Relaxed surfaces of Sc2Ir2O7 (Fd-3m)

Miller indices refer to the conventional cell with roughly a = 10.0 Å. A slab's termination, or an adsorbate's site, needn't be the most stable one. Unless it was free, the lattice is the bulk crystal's, which may come from another functional.

A (111) slab with OH added as an adsorbate (HIr8O29Sc8, net moment 6.1 μB), relaxed in RPBE with the first 22 atoms held:
46
Lattice="7.0759 0 0 -3.538 6.1279 0 0 0 25.0105" pbc="T T F"
O -1.769 3.331 6.139
O -3.307 5.995 6.139
O -0.231 5.995 6.139
O 1.769 3.064 6.599
Ir -1.769 5.107 6.871
Sc 0.063 2.079 7.237
Sc 3.475 2.079 7.237
Sc 1.769 5.034 7.237
O 5.307 1.021 7.874
O 1.769 0.743 7.985
O -0.241 4.224 7.985
O 3.779 4.224 7.985
O 0.219 2.169 9.447
O 3.319 2.169 9.447
O 1.769 4.853 9.447
Ir 1.769 1.021 9.99
Sc 5.307 1.021 9.99
Ir 0 4.085 9.99
Ir 3.538 4.085 9.99
O -1.769 3.317 10.533
O -3.319 6.001 10.533
O -0.219 6.001 10.533
O 1.786 1.275 11.989
O 0.198 3.931 11.987
O 3.34 3.944 11.995
O 5.312 1.035 12.172
Sc -1.729 3.088 12.81
Sc 3.534 6.117 12.77
Sc 3.535 0.092 12.925
Ir 1.782 3.059 12.915
O -1.79 5.131 13.572
O 3.315 2.129 13.847
O 0.218 2.187 13.775
O 1.756 4.847 13.771
O 6.82 0.149 15.078
O 3.785 0.029 15.242
O 5.393 2.871 15.271
Sc -1.99 5.217 15.57
Ir 0.108 2.062 15.744
Ir 3.635 1.998 15.84
Ir 1.823 5.005 15.751
O 1.818 1.192 16.22
O 3.422 3.995 16.312
O 0.639 3.723 16.48
O 4.261 1.7 17.683
H 3.843 2.358 18.269
